Relaxed structures from a DFT study of B at the Σ9 (221)[1-10] symmetric tilt grain boundary in fcc Ir

They can include metastable forms and reference structures, such as a clean host or a free molecule. Learned potentials proposed many of the starting structures, and made any amorphous part.

A periodic cell (BIr152), relaxed in r2SCAN with the first 24 atoms held:
153
Lattice="5.4376 8.1564 0 -5.4376 8.1564 0 0 0 24.9579" pbc="T T T"
Ir -3.399 6.175 0.545
Ir -0.68 6.175 0.545
Ir 2.039 6.175 0.545
Ir -0.68 14.331 0.545
Ir -4.758 8.354 1.165
Ir -2.039 8.355 1.165
Ir 0.68 8.355 1.165
Ir 3.399 8.355 1.165
Ir -0.68 2.534 1.722
Ir -3.399 10.689 1.722
Ir -0.68 10.69 1.722
Ir 2.039 10.69 1.722
Ir -2.039 6.612 23.236
Ir 0.68 6.612 23.236
Ir 3.399 6.612 23.236
Ir 0.68 14.768 23.236
Ir -0.68 4.277 23.792
Ir 2.039 4.277 23.792
Ir -0.68 12.433 23.792
Ir 2.039 12.433 23.792
Ir 0.68 2.096 24.413
Ir -2.039 10.253 24.413
Ir 0.68 10.253 24.413
Ir 3.399 10.253 24.413
Ir -2.037 4.755 2.399
Ir 0.68 4.755 2.402
Ir -2.041 12.911 2.399
Ir 0.679 12.912 2.401
Ir -3.398 7.019 3.05
Ir -0.679 7.019 3.053
Ir 2.039 7.02 3.053
Ir -0.68 15.176 3.05
Ir 0.68 1.137 3.674
Ir -2.039 9.293 3.672
Ir 0.68 9.293 3.672
Ir 3.398 9.293 3.672
Ir -0.679 3.39 4.302
Ir 2.039 3.39 4.302
Ir -0.682 11.544 4.298
Ir 2.041 11.544 4.298
Ir 0.679 13.807 4.949
Ir -2.039 5.659 4.966
Ir 0.679 5.659 4.971
Ir 3.397 5.659 4.966
Ir -3.399 7.942 5.595
Ir -0.679 7.944 5.597
Ir 2.039 7.944 5.597
Ir 4.759 7.943 5.596
Ir 0.68 2.031 6.234
Ir -2.04 10.185 6.234
Ir 0.68 10.188 6.231
Ir 3.4 10.185 6.234
Ir -0.681 4.278 6.87
Ir 2.039 4.278 6.87
Ir -0.679 12.433 6.862
Ir 2.038 12.433 6.862
Ir -2.038 6.561 7.492
Ir 0.681 6.562 7.495
Ir 3.4 6.561 7.492
Ir 0.68 14.702 7.462
Ir -3.399 8.819 8.161
Ir -0.679 8.829 8.167
Ir 2.039 8.829 8.167
Ir 4.759 8.819 8.162
Ir 0.681 2.93 8.787
Ir -2.036 11.085 8.784
Ir 0.68 11.082 8.788
Ir 3.396 11.085 8.784
Ir -3.4 5.205 9.402
Ir -0.681 5.206 9.415
Ir 2.04 5.206 9.415
Ir -0.678 13.362 9.402
Ir -4.756 7.46 10.087
Ir -2.019 7.462 10.06
Ir 0.68 7.47 10.076
Ir 3.379 7.462 10.061
Ir -0.695 1.555 10.741
Ir -3.382 9.712 10.739
Ir -0.679 9.689 10.756
Ir 2.039 9.69 10.755
Ir -2.037 3.863 11.293
Ir 0.68 3.892 11.298
Ir -2.041 12.02 11.293
Ir 0.679 12.016 11.293
Ir -3.383 6.018 11.933
Ir -0.682 6.05 11.937
Ir 2.041 6.05 11.937
Ir -0.695 14.175 11.933
B -4.762 8.241 12.03
Ir 0.681 2.054 13.042
Ir 0.681 10.143 13.027
Ir -2.021 10.159 13.038
Ir 3.382 10.159 13.038
Ir -0.682 7.965 13.649
Ir 2.04 7.965 13.649
Ir -3.375 7.945 13.658
Ir 4.732 7.944 13.659
Ir -2.044 5.637 14.217
Ir 0.678 5.635 14.213
Ir 3.399 5.637 14.217
Ir 0.678 13.777 14.222
Ir -0.685 3.404 14.893
Ir 2.042 3.404 14.893
Ir -0.682 11.559 14.893
Ir 2.039 11.56 14.893
Ir -2.044 9.299 15.548
Ir 0.679 9.294 15.543
Ir 3.402 9.299 15.547
Ir 0.678 1.145 15.57
Ir -3.403 7.019 16.182
Ir -0.68 7.023 16.167
Ir 2.039 7.023 16.167
Ir -0.676 15.175 16.183
Ir -2.041 4.766 16.795
Ir 0.679 4.768 16.794
Ir -2.038 12.922 16.795
Ir 0.679 12.918 16.794
Ir -0.682 2.497 17.464
Ir -3.397 10.654 17.463
Ir -0.677 10.654 17.467
Ir 2.035 10.654 17.468
Ir -4.758 8.365 18.095
Ir -2.038 8.366 18.092
Ir 0.679 8.369 18.089
Ir 3.397 8.367 18.092
Ir -3.399 6.12 18.733
Ir -0.68 6.121 18.725
Ir 2.039 6.12 18.725
Ir -0.68 14.276 18.734
Ir -2.038 3.875 19.363
Ir 0.68 3.875 19.361
Ir -2.04 12.031 19.362
Ir 0.68 12.031 19.364
Ir -0.68 1.59 19.989
Ir -3.398 9.746 19.99
Ir -0.68 9.745 19.99
Ir 2.039 9.745 19.99
Ir -4.758 7.479 20.661
Ir -2.039 7.478 20.659
Ir 0.68 7.478 20.658
Ir 3.397 7.478 20.659
Ir -3.399 5.222 21.285
Ir -0.68 5.221 21.283
Ir 2.038 5.221 21.283
Ir -0.681 13.378 21.285
Ir 0.68 2.946 21.905
Ir -2.038 11.103 21.905
Ir 0.68 11.103 21.906
Ir 3.398 11.103 21.905
Ir -3.398 8.837 22.558
Ir -0.678 8.837 22.558
Ir 2.039 8.838 22.558
Ir 4.759 8.838 22.558

A periodic cell (BIr152), relaxed in r2SCAN with the first 24 atoms held:
153
Lattice="5.4376 8.1564 0 -5.4376 8.1564 0 0 0 24.9579" pbc="T T T"
Ir -3.399 6.175 0.545
Ir -0.68 6.175 0.545
Ir 2.039 6.175 0.545
Ir -0.68 14.331 0.545
Ir -4.758 8.354 1.165
Ir -2.039 8.355 1.165
Ir 0.68 8.355 1.165
Ir 3.399 8.355 1.165
Ir -0.68 2.534 1.722
Ir -3.399 10.689 1.722
Ir -0.68 10.69 1.722
Ir 2.039 10.69 1.722
Ir -2.039 6.612 23.236
Ir 0.68 6.612 23.236
Ir 3.399 6.612 23.236
Ir 0.68 14.768 23.236
Ir -0.68 4.277 23.792
Ir 2.039 4.277 23.792
Ir -0.68 12.433 23.792
Ir 2.039 12.433 23.792
Ir 0.68 2.096 24.413
Ir -2.039 10.253 24.413
Ir 0.68 10.253 24.413
Ir 3.399 10.253 24.413
Ir -2.04 4.756 2.401
Ir 0.679 4.757 2.397
Ir -2.039 12.913 2.397
Ir 0.681 12.913 2.401
Ir 2.039 7.022 3.05
Ir -3.398 7.022 3.051
Ir -0.68 7.022 3.05
Ir -0.679 15.178 3.05
Ir 0.68 1.139 3.671
Ir -2.039 9.296 3.671
Ir 0.679 9.297 3.671
Ir 3.399 9.297 3.671
Ir -0.68 3.393 4.298
Ir 2.039 3.393 4.296
Ir -0.68 11.55 4.298
Ir 2.039 11.55 4.301
Ir -2.04 5.664 4.968
Ir 0.679 5.661 4.956
Ir 3.398 5.661 4.955
Ir 0.679 13.821 4.968
Ir -3.398 7.948 5.596
Ir -0.68 7.948 5.595
Ir 2.039 7.949 5.591
Ir 4.76 7.947 5.595
Ir 0.68 2.032 6.232
Ir -2.039 10.188 6.232
Ir 0.678 10.194 6.23
Ir 3.401 10.194 6.23
Ir -0.675 4.289 6.857
Ir 2.039 4.278 6.864
Ir -0.686 12.445 6.857
Ir 2.039 12.443 6.866
Ir -2.039 6.567 7.493
Ir 0.688 6.559 7.478
Ir 3.391 6.559 7.478
Ir 0.682 14.723 7.494
Ir 2.039 8.833 8.133
Ir -3.399 8.83 8.168
Ir -0.677 8.831 8.169
Ir 4.755 8.83 8.168
Ir 0.679 2.929 8.781
Ir -2.037 11.086 8.781
Ir 0.67 11.1 8.771
Ir 3.409 11.1 8.771
Ir -3.398 5.211 9.412
Ir -0.674 5.218 9.414
Ir 2.038 5.185 9.399
Ir -0.685 13.374 9.415
Ir -4.754 7.47 10.079
Ir -2.043 7.471 10.079
Ir 0.636 7.462 10.055
Ir 3.443 7.462 10.055
Ir -0.658 1.551 10.745
Ir -0.7 9.709 10.746
Ir 2.038 9.797 10.705
Ir -3.398 9.689 10.759
Ir -2.035 3.877 11.294
Ir 0.666 3.851 11.286
Ir -2.027 12.007 11.286
Ir 0.676 12.033 11.294
B 2.042 7.982 11.615
Ir -0.688 6.035 11.95
Ir -3.399 6.051 11.937
Ir -0.672 14.191 11.95
Ir 2.039 5.945 12
Ir 0.681 1.978 13.03
Ir -2.039 10.135 13.03
Ir 0.665 10.164 13.038
Ir 3.414 10.164 13.037
Ir -3.399 7.956 13.651
Ir -0.688 7.955 13.664
Ir 2.038 7.962 13.686
Ir 4.765 7.955 13.664
Ir -2.045 5.628 14.22
Ir 0.669 5.628 14.241
Ir 3.405 5.628 14.242
Ir 0.681 13.785 14.22
Ir -0.684 3.395 14.889
Ir 2.038 3.394 14.893
Ir -0.679 11.551 14.889
Ir 2.038 11.553 14.893
Ir 0.68 1.133 15.548
Ir -2.042 9.29 15.548
Ir 0.679 9.29 15.551
Ir 3.398 9.29 15.55
Ir -3.399 7.017 16.17
Ir -0.678 7.017 16.173
Ir 2.038 7.001 16.209
Ir -0.682 15.173 16.173
Ir -2.04 4.758 16.796
Ir 0.677 4.754 16.796
Ir -2.038 12.91 16.796
Ir 0.679 12.915 16.795
Ir -0.68 2.49 17.468
Ir -3.399 10.647 17.465
Ir -0.681 10.646 17.468
Ir 2.038 10.645 17.463
Ir -4.758 8.363 18.094
Ir -2.041 8.363 18.094
Ir 0.678 8.361 18.097
Ir 3.399 8.361 18.096
Ir -3.399 6.115 18.726
Ir -0.68 6.115 18.729
Ir 2.039 6.111 18.749
Ir -0.68 14.271 18.729
Ir -2.039 3.87 19.362
Ir 0.679 3.868 19.366
Ir -2.039 12.025 19.367
Ir 0.679 12.026 19.363
Ir -0.68 1.586 19.992
Ir -3.399 9.743 19.991
Ir -0.68 9.743 19.992
Ir 2.039 9.742 19.99
Ir -4.758 7.475 20.659
Ir -2.04 7.475 20.659
Ir 0.678 7.475 20.663
Ir 3.399 7.475 20.663
Ir -3.399 5.218 21.284
Ir -0.682 5.218 21.286
Ir 2.038 5.218 21.285
Ir -0.679 13.375 21.286
Ir 0.681 2.943 21.909
Ir -2.04 11.1 21.909
Ir 0.68 11.101 21.906
Ir 3.399 11.101 21.905
Ir -3.398 8.835 22.559
Ir -0.679 8.836 22.559
Ir 2.04 8.837 22.56
Ir 4.759 8.836 22.559

A periodic cell (BIr151), relaxed in r2SCAN with the first 24 atoms held:
152
Lattice="5.4376 8.1564 0 -5.4376 8.1564 0 0 0 24.9579" pbc="T T T"
Ir -3.399 6.175 0.545
Ir -0.68 6.175 0.545
Ir 2.039 6.175 0.545
Ir -0.68 14.331 0.545
Ir -4.758 8.354 1.165
Ir -2.039 8.355 1.165
Ir 0.68 8.355 1.165
Ir 3.399 8.355 1.165
Ir -0.68 2.534 1.722
Ir -3.399 10.689 1.722
Ir -0.68 10.69 1.722
Ir 2.039 10.69 1.722
Ir -2.039 6.612 23.236
Ir 0.68 6.612 23.236
Ir 3.399 6.612 23.236
Ir 0.68 14.768 23.236
Ir -0.68 4.277 23.792
Ir 2.039 4.277 23.792
Ir -0.68 12.433 23.792
Ir 2.039 12.433 23.792
Ir 0.68 2.096 24.413
Ir -2.039 10.253 24.413
Ir 0.68 10.253 24.413
Ir 3.399 10.253 24.413
Ir -2.039 4.76 2.409
Ir 0.679 4.76 2.409
Ir -2.039 12.918 2.41
Ir 0.679 12.918 2.41
Ir -3.398 7.027 3.06
Ir -0.68 7.029 3.062
Ir 2.039 7.027 3.06
Ir -0.68 15.184 3.061
Ir 0.68 1.148 3.683
Ir -2.038 9.309 3.688
Ir 0.679 9.309 3.688
Ir 3.397 9.305 3.682
Ir -0.68 3.405 4.313
Ir 2.038 3.405 4.312
Ir -0.68 11.572 4.33
Ir 2.039 11.562 4.313
Ir -2.04 5.676 4.983
Ir 0.678 5.676 4.983
Ir 3.396 5.676 4.981
Ir 0.68 13.833 4.981
Ir -3.397 7.962 5.611
Ir -0.68 7.959 5.617
Ir 2.039 7.961 5.61
Ir 4.758 7.957 5.609
Ir 0.681 2.053 6.248
Ir 3.397 10.209 6.249
Ir -2.044 10.208 6.257
Ir 0.685 10.207 6.257
Ir -0.68 4.297 6.886
Ir 2.038 4.303 6.889
Ir -0.68 12.461 6.903
Ir 2.039 12.46 6.888
Ir -2.037 6.581 7.52
Ir 0.679 6.581 7.519
Ir 3.4 6.588 7.523
Ir 0.68 14.744 7.523
Ir -3.397 8.852 8.193
Ir -0.68 8.874 8.184
Ir 2.037 8.851 8.192
Ir 4.759 8.857 8.163
Ir 0.68 2.953 8.82
Ir -2.039 11.125 8.838
Ir 0.678 11.125 8.836
Ir 3.396 11.109 8.819
Ir -3.415 5.24 9.446
Ir -0.681 5.212 9.449
Ir 2.055 5.241 9.447
Ir -0.681 13.398 9.446
Ir -4.759 7.503 10.1
Ir -2.031 7.513 10.077
Ir 0.67 7.515 10.077
Ir 3.401 7.501 10.1
Ir -0.681 1.529 10.777
Ir -3.398 9.741 10.756
Ir 2.038 9.74 10.757
Ir -0.68 9.756 10.76
Ir -2.046 3.888 11.34
Ir 0.687 3.888 11.341
Ir 0.672 12.144 11.412
Ir -2.032 12.154 11.42
Ir -3.346 6.121 11.92
Ir -0.682 6.084 11.937
Ir 1.979 6.124 11.918
B -0.673 13.525 12.383
Ir 4.764 7.485 12.526
Ir 0.632 1.911 13.025
Ir -2.042 10.103 13.017
Ir 0.684 10.103 13.018
Ir 3.448 10.066 13.025
Ir -3.429 7.941 13.656
Ir -0.681 7.947 13.657
Ir 2.066 7.94 13.656
Ir 3.413 5.565 14.088
Ir 0.662 13.727 14.098
Ir -2.049 5.589 14.195
Ir 0.685 5.587 14.193
Ir -0.682 3.355 14.876
Ir 2.033 3.366 14.864
Ir -0.681 11.513 14.895
Ir 2.043 11.523 14.866
Ir 0.657 1.107 15.536
Ir -2.049 9.264 15.524
Ir 0.689 9.264 15.525
Ir 3.421 9.261 15.534
Ir -3.412 7.002 16.146
Ir 2.052 7 16.144
Ir -0.68 15.15 16.087
Ir -0.679 6.99 16.152
Ir -2.043 4.741 16.775
Ir 0.683 4.742 16.774
Ir -2.04 12.899 16.753
Ir 0.679 12.898 16.754
Ir -3.405 10.625 17.441
Ir -0.68 10.631 17.445
Ir 2.045 10.624 17.442
Ir -0.68 2.475 17.451
Ir -4.768 8.338 18.063
Ir -2.042 8.346 18.071
Ir 0.683 8.346 18.072
Ir 3.408 8.337 18.063
Ir -3.403 6.102 18.707
Ir -0.68 6.102 18.714
Ir 2.044 6.101 18.707
Ir -0.679 14.253 18.697
Ir -2.048 12.007 19.328
Ir 0.688 12.006 19.33
Ir -2.038 3.861 19.355
Ir 0.679 3.86 19.355
Ir -0.681 1.572 19.974
Ir -3.402 9.729 19.975
Ir -0.68 9.721 19.968
Ir 2.042 9.729 19.976
Ir -4.757 7.464 20.649
Ir -2.042 7.464 20.649
Ir 0.681 7.464 20.65
Ir 3.397 7.464 20.65
Ir -3.401 5.21 21.275
Ir -0.68 5.21 21.275
Ir 2.041 5.21 21.275
Ir -0.68 13.368 21.252
Ir 0.681 2.938 21.899
Ir -2.036 11.095 21.89
Ir 0.678 11.095 21.89
Ir 3.398 11.094 21.9
Ir -3.398 8.833 22.549
Ir -0.679 8.831 22.55
Ir 2.04 8.833 22.549
Ir 4.759 8.83 22.551

A periodic cell (BIr152), relaxed in r2SCAN with the first 24 atoms held:
153
Lattice="5.4376 8.1564 0 -5.4376 8.1564 0 0 0 24.9579" pbc="T T T"
Ir -3.399 6.175 0.545
Ir -0.68 6.175 0.545
Ir 2.039 6.175 0.545
Ir -0.68 14.331 0.545
Ir -4.758 8.354 1.165
Ir -2.039 8.355 1.165
Ir 0.68 8.355 1.165
Ir 3.399 8.355 1.165
Ir -0.68 2.534 1.722
Ir -3.399 10.689 1.722
Ir -0.68 10.69 1.722
Ir 2.039 10.69 1.722
Ir -2.039 6.612 23.236
Ir 0.68 6.612 23.236
Ir 3.399 6.612 23.236
Ir 0.68 14.768 23.236
Ir -0.68 4.277 23.792
Ir 2.039 4.277 23.792
Ir -0.68 12.433 23.792
Ir 2.039 12.433 23.792
Ir 0.68 2.096 24.413
Ir -2.039 10.253 24.413
Ir 0.68 10.253 24.413
Ir 3.399 10.253 24.413
Ir -2.04 4.762 2.398
Ir 0.679 4.764 2.396
Ir -2.039 12.92 2.396
Ir 0.68 12.918 2.398
Ir -3.398 7.032 3.052
Ir -0.681 7.03 3.052
Ir 2.04 7.029 3.05
Ir -0.678 15.187 3.051
Ir 0.68 1.15 3.674
Ir -2.041 9.307 3.674
Ir 0.679 9.307 3.674
Ir 3.399 9.306 3.674
Ir -0.682 3.408 4.292
Ir 2.039 3.407 4.289
Ir -0.678 11.564 4.293
Ir 2.038 11.563 4.299
Ir -2.041 5.674 4.966
Ir 0.677 5.68 4.961
Ir 3.401 5.68 4.961
Ir 0.681 13.83 4.967
Ir -3.398 7.952 5.602
Ir -0.68 7.962 5.595
Ir 2.039 7.969 5.592
Ir 4.757 7.962 5.596
Ir 0.684 2.052 6.216
Ir -2.044 10.209 6.216
Ir 0.68 10.212 6.232
Ir 3.397 10.212 6.232
Ir 2.038 4.307 6.842
Ir -0.681 4.312 6.86
Ir -0.679 12.467 6.86
Ir 2.039 12.458 6.87
Ir -2.037 6.579 7.499
Ir 0.67 6.592 7.48
Ir 3.409 6.591 7.482
Ir 0.679 14.736 7.5
Ir -3.399 8.842 8.156
Ir -0.683 8.859 8.163
Ir 2.039 8.866 8.161
Ir 4.761 8.86 8.163
Ir 0.617 2.942 8.736
Ir -1.977 11.098 8.736
Ir 0.679 11.124 8.805
Ir 3.399 11.125 8.805
Ir -3.399 5.223 9.428
Ir -0.691 5.236 9.437
Ir 2.038 5.35 9.364
Ir -0.67 13.392 9.437
Ir -4.758 7.508 10.062
Ir -2.038 7.508 10.063
Ir 0.673 7.514 10.065
Ir 3.407 7.514 10.066
B 2.038 3.441 10.187
Ir 2.039 9.745 10.746
Ir -0.686 1.575 10.761
Ir -0.672 9.73 10.761
Ir -3.398 9.626 10.865
Ir -2.044 3.899 11.338
Ir 0.684 12.055 11.337
Ir 0.618 3.955 11.596
Ir -1.979 12.109 11.595
Ir -3.4 6.097 11.931
Ir -0.706 6.134 11.925
Ir 2.04 6.16 11.916
Ir -0.655 14.29 11.925
Ir 0.691 10.106 13.035
Ir 3.389 10.106 13.035
Ir 0.656 1.917 13.079
Ir -2.013 10.073 13.079
Ir -3.399 7.929 13.685
Ir -0.672 7.929 13.69
Ir 2.039 7.935 13.69
Ir 4.749 7.929 13.69
Ir 0.674 5.547 14.149
Ir 3.398 5.548 14.15
Ir -2.047 5.586 14.202
Ir 0.682 13.742 14.201
Ir -0.688 3.364 14.908
Ir 2.038 3.357 14.915
Ir -0.674 11.521 14.908
Ir 2.038 11.529 14.898
Ir 0.676 1.098 15.572
Ir -2.036 9.254 15.572
Ir 0.684 9.266 15.561
Ir 3.393 9.266 15.561
Ir -3.399 6.98 16.178
Ir -0.675 6.975 16.173
Ir 2.039 6.973 16.166
Ir -0.685 15.132 16.174
Ir -2.039 4.734 16.797
Ir 0.681 4.733 16.795
Ir -2.041 12.889 16.795
Ir 0.679 12.89 16.797
Ir -0.68 2.469 17.474
Ir -3.399 10.622 17.474
Ir -0.68 10.625 17.474
Ir 2.039 10.63 17.473
Ir -4.76 8.335 18.096
Ir -2.038 8.335 18.096
Ir 0.681 8.338 18.09
Ir 3.396 8.338 18.09
Ir -3.399 6.098 18.735
Ir -0.678 6.096 18.73
Ir 2.039 6.096 18.727
Ir -0.681 14.252 18.73
Ir -2.04 3.855 19.367
Ir 0.68 3.854 19.365
Ir -2.039 12.011 19.365
Ir 0.68 12.012 19.366
Ir -0.682 1.567 19.991
Ir -3.399 9.722 19.991
Ir -0.678 9.723 19.991
Ir 2.039 9.726 19.992
Ir -4.759 7.461 20.665
Ir -2.039 7.461 20.665
Ir 0.68 7.461 20.661
Ir 3.398 7.462 20.661
Ir -3.399 5.208 21.288
Ir -0.68 5.208 21.287
Ir 2.039 5.208 21.287
Ir -0.681 13.364 21.287
Ir 0.68 2.935 21.903
Ir -2.039 11.091 21.903
Ir 0.68 11.092 21.906
Ir 3.399 11.092 21.906
Ir -3.398 8.829 22.562
Ir -0.679 8.83 22.562
Ir 2.04 8.831 22.56
Ir 4.759 8.83 22.562

A periodic cell (BIr151), relaxed in r2SCAN with the first 24 atoms held:
152
Lattice="5.4376 8.1564 0 -5.4376 8.1564 0 0 0 24.9579" pbc="T T T"
Ir -3.399 6.175 0.545
Ir -0.68 6.175 0.545
Ir 2.039 6.175 0.545
Ir -0.68 14.331 0.545
Ir -4.758 8.354 1.165
Ir -2.039 8.355 1.165
Ir 0.68 8.355 1.165
Ir 3.399 8.355 1.165
Ir -0.68 2.534 1.722
Ir -3.399 10.689 1.722
Ir -0.68 10.69 1.722
Ir 2.039 10.69 1.722
Ir -2.039 6.612 23.236
Ir 0.68 6.612 23.236
Ir 3.399 6.612 23.236
Ir 0.68 14.768 23.236
Ir -0.68 4.277 23.792
Ir 2.039 4.277 23.792
Ir -0.68 12.433 23.792
Ir 2.039 12.433 23.792
Ir 0.68 2.096 24.413
Ir -2.039 10.253 24.413
Ir 0.68 10.253 24.413
Ir 3.399 10.253 24.413
Ir -2.036 4.756 2.402
Ir 0.68 4.755 2.406
Ir -2.039 12.917 2.42
Ir 0.679 12.913 2.402
Ir -3.398 7.021 3.052
Ir -0.678 7.022 3.054
Ir 2.039 7.021 3.053
Ir -0.678 15.179 3.053
Ir 0.681 1.139 3.673
Ir -2.038 9.293 3.675
Ir 0.682 9.295 3.671
Ir 3.398 9.295 3.679
Ir -0.679 3.394 4.303
Ir 2.032 3.385 4.31
Ir -0.669 11.54 4.31
Ir 2.042 11.55 4.299
Ir -2.039 5.664 4.972
Ir 0.681 5.668 4.977
Ir 3.4 5.662 4.966
Ir 0.678 13.821 4.965
Ir -3.397 7.947 5.601
Ir -0.677 7.948 5.601
Ir 2.045 7.949 5.604
Ir 4.755 7.949 5.6
Ir 0.683 2.033 6.24
Ir -2.038 10.194 6.235
Ir 0.684 10.185 6.239
Ir 3.4 10.192 6.234
Ir -0.679 4.285 6.873
Ir 2.049 4.295 6.866
Ir -0.68 12.44 6.875
Ir 2.034 12.443 6.864
Ir -2.035 6.563 7.499
Ir 0.697 6.577 7.514
Ir 3.401 6.576 7.521
Ir 0.657 14.721 7.49
Ir -3.402 8.83 8.174
Ir -0.673 8.834 8.169
Ir 2.054 8.815 8.2
Ir 4.75 8.831 8.161
Ir 0.69 2.942 8.784
Ir -2.041 11.086 8.784
Ir 0.681 11.085 8.786
Ir 3.386 11.07 8.782
Ir -3.406 5.215 9.418
Ir -0.67 5.205 9.418
Ir 2.063 5.255 9.418
Ir -0.697 13.369 9.403
Ir -4.709 7.457 10.044
Ir -2.021 7.47 10.078
Ir 0.676 7.466 10.068
Ir -0.703 1.608 10.697
Ir -3.384 9.708 10.738
Ir 2.037 9.697 10.741
Ir -0.674 9.689 10.756
Ir -2.036 3.877 11.288
Ir 0.691 3.888 11.303
Ir -2.058 12.034 11.273
Ir 0.691 12.003 11.28
B 4.763 7.957 11.571
Ir -3.396 6.033 11.944
Ir 2.042 6.037 11.923
Ir -0.676 6.051 11.934
Ir -0.696 14.114 11.974
Ir 0.691 2.003 13.025
Ir -2.041 10.139 13.015
Ir 0.676 10.134 13.022
Ir 3.381 10.158 13.021
Ir -0.683 7.961 13.637
Ir 2.028 7.961 13.631
Ir -3.397 7.958 13.65
Ir 4.743 7.96 13.657
Ir -2.041 5.63 14.213
Ir 0.682 5.631 14.201
Ir 3.387 5.625 14.219
Ir 0.679 13.792 14.229
Ir -0.684 3.397 14.881
Ir 2.031 3.396 14.877
Ir -0.682 11.553 14.882
Ir 2.038 11.553 14.878
Ir 0.673 1.131 15.537
Ir -2.042 9.291 15.535
Ir 0.676 9.291 15.54
Ir 3.395 9.292 15.537
Ir -3.403 7.017 16.163
Ir -0.678 7.016 16.155
Ir 2.041 7.021 16.159
Ir -0.681 15.163 16.196
Ir -2.041 4.759 16.786
Ir 0.677 4.761 16.782
Ir -2.043 12.913 16.782
Ir 0.679 12.913 16.785
Ir -0.683 2.489 17.454
Ir -3.401 10.648 17.458
Ir -0.683 10.649 17.455
Ir 2.035 10.649 17.459
Ir -4.76 8.362 18.087
Ir -2.04 8.363 18.082
Ir 0.677 8.364 18.084
Ir 3.395 8.363 18.088
Ir -3.4 6.116 18.721
Ir -0.681 6.116 18.718
Ir 2.038 6.116 18.721
Ir -0.682 14.269 18.739
Ir -2.041 3.871 19.356
Ir 0.678 3.871 19.354
Ir -2.041 12.024 19.357
Ir 0.678 12.027 19.36
Ir -0.681 1.586 19.984
Ir -3.4 9.743 19.984
Ir -0.681 9.743 19.984
Ir 2.037 9.744 19.986
Ir -4.758 7.475 20.657
Ir -2.04 7.475 20.654
Ir 0.678 7.475 20.654
Ir 3.396 7.476 20.657
Ir -3.399 5.219 21.282
Ir -0.68 5.219 21.279
Ir 2.036 5.218 21.28
Ir -0.682 13.374 21.279
Ir 0.68 2.944 21.902
Ir -2.039 11.101 21.905
Ir 0.679 11.101 21.905
Ir 3.398 11.101 21.903
Ir -3.398 8.836 22.554
Ir -0.68 8.835 22.555
Ir 2.039 8.836 22.555
Ir 4.758 8.836 22.556
